Relaxed structures: amorphous Fe76Si14B10

A learned potential made each cell by melting and quenching, and DFT then relaxed it at 0 K.

A cell of the glass, with its volume free (10 B, 76 Fe and 14 Si atoms), relaxed in r2SCAN:
100
Lattice="10.3836 0 0 0 10.3836 0 0 0 10.3836" pbc="T T T"
Si 4.559 9.512 0.027
Fe 2.539 2.958 0.215
Si 6.747 0.261 0.348
Fe 8.759 1.603 0.641
Fe 4.61 4.588 0.562
Fe 8.758 9.35 0.835
Fe 8.705 6.873 0.865
Fe 2.226 6.642 0.993
Fe 2.88 0.545 1.16
Fe 0.596 0.879 1.193
Fe 6.412 2.622 1.21
Fe 6.838 5.332 1.376
Fe 0.107 3.468 1.584
Fe 0.699 8.763 1.636
B 9.024 4.991 1.789
Fe 6.214 8.365 1.874
Fe 5.239 0.235 2.023
Fe 4.123 2.489 2.019
Fe 2.524 4.452 2.031
Fe 3.428 8.685 1.956
Fe 0.374 6.135 2.431
Fe 4.188 6.463 2.386
B 9.588 10.311 2.463
Fe 7.63 0.794 2.561
Si 1.892 2.178 2.739
Fe 7.927 3.443 2.836
Fe 5.274 4.331 3.017
Si 9.335 8.09 2.992
Fe 9.852 1.938 3.329
B 9.743 4.383 3.335
Si 6.188 6.448 3.422
Fe 3.545 0.559 3.538
Fe 1.063 10.286 3.49
Fe 8.439 5.997 3.685
Fe 1.892 8.001 3.702
Fe 5.709 2.049 3.764
Si 2.514 5.765 3.942
Fe 1.132 3.904 4.107
Fe 4.445 8.475 4.11
Si 6.302 9.93 4.06
Fe 8.758 9.923 4.333
Fe 3.57 3.195 4.444
Si 7.753 1.83 4.756
Fe 6.788 4.407 5.013
Fe 0.349 6.077 5.024
Fe 6.973 7.782 5.01
B 2.77 9.592 4.953
Fe 4.529 6.183 5.069
Fe 1.962 1.377 5.152
Fe 9.167 3.714 5.268
Si 10.043 1.051 5.486
Si 9.181 8.01 5.515
Fe 4.692 0.569 5.592
Fe 0.836 9.327 5.72
Fe 2.535 5.1 6.226
Fe 2.581 7.629 6.17
Si 0.907 3.283 6.313
Fe 8.595 5.835 6.311
Fe 7.077 10.206 6.328
Si 4.817 4.283 6.399
Fe 5.106 8.429 6.431
Fe 5.971 2.288 6.55
Fe 6.267 6.209 6.836
Fe 3.195 2.514 6.87
Fe 3.023 10.243 6.923
Fe 8.362 1.812 6.998
Fe 9.422 9.866 7.225
Si 0.415 5.487 7.454
Fe 10.151 7.623 7.531
Fe 0.747 1.255 7.58
Fe 7.553 8.081 7.566
Fe 7.047 4.143 7.785
B 4.535 1.407 7.868
Fe 9.502 3.627 8.03
Fe 4.1 5.955 7.982
Si 1.411 9.111 8.047
B 5.587 7.554 8.312
Fe 5.6 10.14 8.298
Fe 1.907 3.908 8.386
Fe 3.72 8.509 8.416
Fe 4.502 3.559 8.719
Fe 2.026 6.705 8.744
B 9.227 1.544 8.835
Fe 8.733 6.128 8.829
Fe 7.984 10.276 8.91
Fe 2.678 0.98 9.029
Fe 7.053 2.094 9.023
B 8.855 8.397 9.235
Fe 6.434 5.918 9.403
Fe 10.348 10.187 9.57
Fe 0.401 2.429 9.767
B 6.343 3.896 9.925
B 2.891 5.068 9.86
Fe 6.799 8.235 9.914
Fe 0.232 7.611 9.989
Fe 4.755 1.627 10.114
Fe 0.555 5.07 10.214
Fe 2.228 8.956 10.236
Fe 8.469 4.044 10.303
Fe 4.378 7.006 10.286

A cell of the glass, with its volume free (10 B, 76 Fe and 14 Si atoms), relaxed in r2SCAN:
100
Lattice="10.3826 0 0 0 10.3826 0 0 0 10.3826" pbc="T T T"
Si 6.01 3.744 0.198
Fe 7.239 8.152 0.386
B 0.309 3.915 0.464
Fe 3.489 0.821 0.675
Si 1.026 7.909 0.739
Si 7.116 0.306 1.047
Fe 9.249 9.755 1.027
Fe 1.154 10.196 0.983
Fe 9.791 2.008 1.14
Fe 3.712 3.228 1.257
Fe 9.212 7.012 1.439
Fe 5.039 5.627 1.46
Fe 3.24 7.158 1.547
Fe 7.346 5.408 1.626
Fe 1.254 5.738 1.65
Fe 7.538 2.702 1.79
Fe 4.776 9.33 1.888
Fe 9.518 4.41 2.104
Fe 1.463 3.361 2.243
Fe 5.358 1.382 2.281
Fe 6.209 7.459 2.343
Si 8.023 8.823 2.684
Fe 2.226 1.265 2.762
Fe 2.441 9.147 2.796
Fe 5.489 3.73 2.851
Si 3.25 5.04 2.9
Si 0.034 0.266 3.055
Fe 0.148 8.295 3.083
Fe 8.104 0.884 3.303
Si 10.198 6.072 3.555
Si 4.322 7.421 3.637
Fe 9.823 2.686 3.681
Fe 7.743 4.179 3.824
Fe 8.092 6.788 3.949
Si 4.092 0.366 3.968
Fe 3.532 2.89 4.064
Fe 5.961 5.791 4.072
Fe 2.058 6.905 4.188
Fe 1.301 4.542 4.285
Fe 6.269 9.503 4.286
B 1.437 2.506 4.49
Fe 6.071 1.553 4.657
Fe 8.917 9.224 4.817
Fe 3.872 5.243 5.242
Fe 3.448 8.809 5.181
Fe 10.021 0.898 5.315
Si 5.819 3.723 5.335
Fe 1.084 9.264 5.34
B 7.875 0.661 5.434
Fe 2.448 1.064 5.643
Fe 8.14 2.704 5.567
Fe 9.248 4.97 5.599
Fe 0.106 7.056 5.775
Fe 5.54 7.625 5.795
B 2.296 3.568 5.853
B 1.919 5.505 5.901
Si 8.022 7.508 6.161
Fe 4.741 0.056 6.266
Fe 0.202 2.973 6.295
Fe 4.117 2.574 6.532
Fe 6.92 5.475 6.476
Fe 7.037 9.686 6.684
Fe 2.493 7.286 6.824
B 2.647 9.625 6.881
Fe 6.47 1.702 7.313
Fe 9.506 9.101 7.274
Fe 8.906 1.305 7.433
Fe 0.984 0.617 7.471
Fe 3.14 4.769 7.521
Fe 0.721 5.144 7.527
Si 8.268 3.846 7.737
Si 4.871 6.306 7.708
Fe 2.015 2.695 7.786
Fe 5.669 3.908 7.886
Fe 4.306 8.613 7.889
Fe 8.952 6.272 7.972
B 0.46 7.18 8.002
B 5.674 10.323 8.169
Fe 6.888 7.787 8.257
Fe 3.557 0.539 8.378
Fe 1.451 8.925 8.502
Fe 10.25 3.032 8.92
Fe 7.702 10.106 9.054
Fe 3.903 2.804 9.191
Fe 6.686 5.614 9.27
Fe 2.462 6.755 9.259
Fe 10.103 0.414 9.448
B 1.897 0.303 9.545
Fe 9.52 8.216 9.487
Fe 7.99 2.097 9.62
Si 1.955 4.382 9.591
Fe 4.206 5.102 9.72
Fe 0.079 5.896 9.921
Fe 5.699 1.515 9.969
B 8.355 6.511 9.992
Fe 4.945 7.339 10.043
Fe 5.415 9.614 10.003
Fe 8.621 4.367 10.208
Fe 3.089 8.977 10.311
Fe 1.623 2.159 10.367

A cell of the glass, with its volume free (10 B, 76 Fe and 14 Si atoms), relaxed in r2SCAN:
100
Lattice="10.404 0 0 0 10.404 0 0 0 10.404" pbc="T T T"
Fe 8.416 6.059 0.121
Fe 5.287 6.543 0.061
Fe 1.687 3.928 0.198
Si 3.282 2.186 0.267
Fe 8.064 9.212 0.27
Fe 0.153 9.883 0.448
Si 9.694 4.147 0.748
B 8.668 0.884 0.88
Fe 0.598 6.041 0.906
Fe 4.124 8.521 0.856
B 5.744 9.749 0.911
Fe 0.113 1.912 0.975
Fe 6.909 4.571 1.318
B 6.424 2.458 1.38
Fe 2.304 0.212 1.544
Fe 3.084 5.888 1.526
Fe 1.765 8.054 1.596
Fe 9.58 7.963 1.661
Fe 4.708 1.09 1.819
Fe 4.606 3.803 1.807
Fe 7.153 6.988 1.967
Fe 7.002 0.496 2.229
Fe 2.457 2.569 2.316
Fe 8.541 2.649 2.297
B 7.733 8.869 2.504
Fe 0.73 3.997 2.561
B 3.681 7.784 2.602
Fe 9.343 5.603 2.716
Fe 9.199 10.264 2.672
B 1.385 5.939 2.784
Fe 5.584 8.854 2.839
Fe 5.048 6.313 2.958
B 0.412 7.312 3.289
Fe 0.309 1.498 3.397
Fe 6.405 2.765 3.517
Fe 0.914 9.424 3.482
B 2.312 0.969 3.64
Fe 3.411 9.628 3.633
Fe 7.272 5.075 3.737
Fe 3.013 4.954 3.803
Fe 8.856 7.684 3.897
Si 5.371 0.631 4.043
Si 4.07 2.823 3.974
Fe 2.417 7.257 4.025
Si 8.317 1.442 4.36
Fe 9.458 3.569 4.396
Fe 7.293 9.608 4.466
Fe 1.745 2.92 4.656
Fe 0.636 5.563 4.728
Fe 6.5 7.286 4.742
Fe 5.24 4.632 4.97
B 0.104 2.041 5.45
Fe 9.535 10.078 5.38
Fe 1.433 0.393 5.452
Fe 0.355 7.985 5.462
Fe 8.761 5.713 5.589
Fe 4.325 6.859 5.582
Fe 4.876 9.46 5.69
Fe 3.739 1.353 5.817
Fe 7.473 3.459 5.798
Fe 2.634 8.812 5.831
Fe 6.637 1.098 6.008
Si 8.397 7.966 6.147
Fe 3.138 4.106 6.176
Fe 0.109 4.046 6.561
Si 2.185 6.509 6.623
Fe 6.549 5.795 6.694
Fe 9.069 1.799 6.819
Fe 1.58 2.238 7.088
Si 5.412 3.39 7.116
Fe 6.361 8.429 7.074
Fe 10.224 6.594 7.337
Si 0.38 0.305 7.65
Fe 2.835 0.048 7.691
Fe 4.235 5.583 7.801
Fe 5.173 0.79 7.876
Fe 8.473 4.404 7.866
Fe 1.284 8.483 7.888
Fe 9.271 9.045 7.983
Fe 3.976 8.173 8.082
Si 7.355 10.322 8.107
Fe 7.228 2.304 8.214
Si 1.902 4.464 8.241
Fe 3.501 2.629 8.387
B 5.779 6.91 8.412
Fe 7.933 7.009 8.443
Fe 10.333 2.825 8.892
Fe 6.459 4.894 9.123
Fe 10.301 5.262 9.167
Fe 9.139 0.828 9.302
Fe 1.575 1.041 9.548
Fe 2.269 6.671 9.47
Fe 5.985 8.768 9.453
Si 10.159 7.669 9.726
Fe 4.219 0.181 9.915
Fe 5.455 2.778 9.919
Si 2.341 9.14 9.879
Si 3.909 4.654 9.963
Fe 6.691 0.801 10.256
Fe 8.055 2.856 10.296

A cell of the glass, with its volume free (10 B, 76 Fe and 14 Si atoms), relaxed in r2SCAN:
100
Lattice="10.3723 0 0 0 10.3723 0 0 0 10.3723" pbc="T T T"
Fe 1.499 6.706 0.35
Fe 7.527 8.952 0.378
Si 1.433 0.497 0.53
Fe 3.941 4.782 0.59
Fe 7.18 5.818 0.635
Si 3.844 7.499 0.653
Fe 7.468 1.554 0.824
Fe 4.841 2.189 0.81
Fe 9.532 7.108 0.9
Fe 0.819 4.413 0.993
B 6.001 7.667 1.018
Fe 9.502 0.412 1.083
Si 5.735 0.06 1.336
Fe 8.64 3.49 1.421
Fe 3.409 9.794 1.359
Fe 2.621 2.286 1.502
Si 6.121 3.968 1.653
Fe 0.985 8.756 1.752
B 9.122 8.874 1.86
Fe 0.302 2.208 2.122
Fe 5.147 6.2 2.207
B 3.052 5.482 2.344
Fe 8.906 5.554 2.541
Fe 7.438 7.485 2.599
B 8.655 1.578 2.68
Fe 0.938 6.209 2.722
Fe 7.562 10.057 2.761
Fe 2.984 7.529 2.854
Fe 6.529 2.047 3.007
B 10.286 4.142 2.965
Fe 1.845 0.437 3.145
Fe 4.275 0.907 3.074
Fe 4.22 3.6 3.093
Fe 1.869 4.04 3.169
Fe 5.302 8.756 3.233
Fe 9.957 10.274 3.302
B 3.282 9.42 3.472
Fe 9.762 7.841 3.649
Fe 6.539 4.811 3.726
B 2.64 2.199 3.781
Fe 8.507 3.443 3.878
Fe 3.863 5.613 4.336
Fe 0.291 2.349 4.537
Fe 1.538 8.738 4.541
Fe 8.413 1.119 4.741
Si 8.285 6.347 4.724
Fe 5.972 6.846 4.748
Si 6.107 0.295 4.754
Fe 7.863 8.807 4.909
Fe 10.204 4.861 5.013
Fe 1.72 6.339 4.962
Fe 4.366 2.01 5.152
Si 6.645 2.7 5.209
Fe 2.448 3.571 5.342
Si 3.731 7.759 5.283
Fe 3.694 10.099 5.438
Si 10.015 9.808 5.55
Fe 1.77 1.065 5.849
Fe 4.891 4.247 5.908
Fe 7.302 4.749 6.135
Fe 5.753 8.786 6.074
Si 8.966 3.032 6.184
Fe 10.018 7.376 6.182
B 0.858 5.649 6.788
Fe 7.386 7.105 6.901
Fe 7.504 0.725 6.972
Fe 4.916 6.404 7.065
Fe 2.228 7.238 7.063
Fe 9.923 1.149 7.202
Fe 0.824 3.258 7.218
Fe 2.807 4.891 7.221
Fe 1.217 9.362 7.269
Fe 5.079 0.489 7.368
Fe 3.417 2.383 7.364
Fe 9.302 5.228 7.412
B 2.987 0.163 7.508
Fe 6.151 2.822 7.487
Fe 9.04 9.126 7.663
Fe 4.025 8.681 7.793
Si 6.671 9.055 8.248
Fe 1.452 1.042 8.539
Fe 8.457 2.941 8.52
Si 7.087 5.205 8.467
Fe 4.722 4.432 8.588
Fe 0.356 7.15 8.55
B 4.801 2.383 9.045
Si 1.07 4.911 8.987
Fe 3.202 6.34 9.086
Fe 8.307 7.259 9.099
Si 8.702 0.627 9.24
Fe 6.292 0.916 9.319
Fe 5.712 6.988 9.367
Fe 2.658 3.191 9.509
Fe 2.278 8.93 9.497
Fe 3.61 0.773 9.554
Fe 0.117 2.515 9.885
Fe 6.542 3.454 9.886
Fe 9.22 4.98 9.924
Fe 10.193 9.108 9.877
Fe 5.033 9.201 9.909
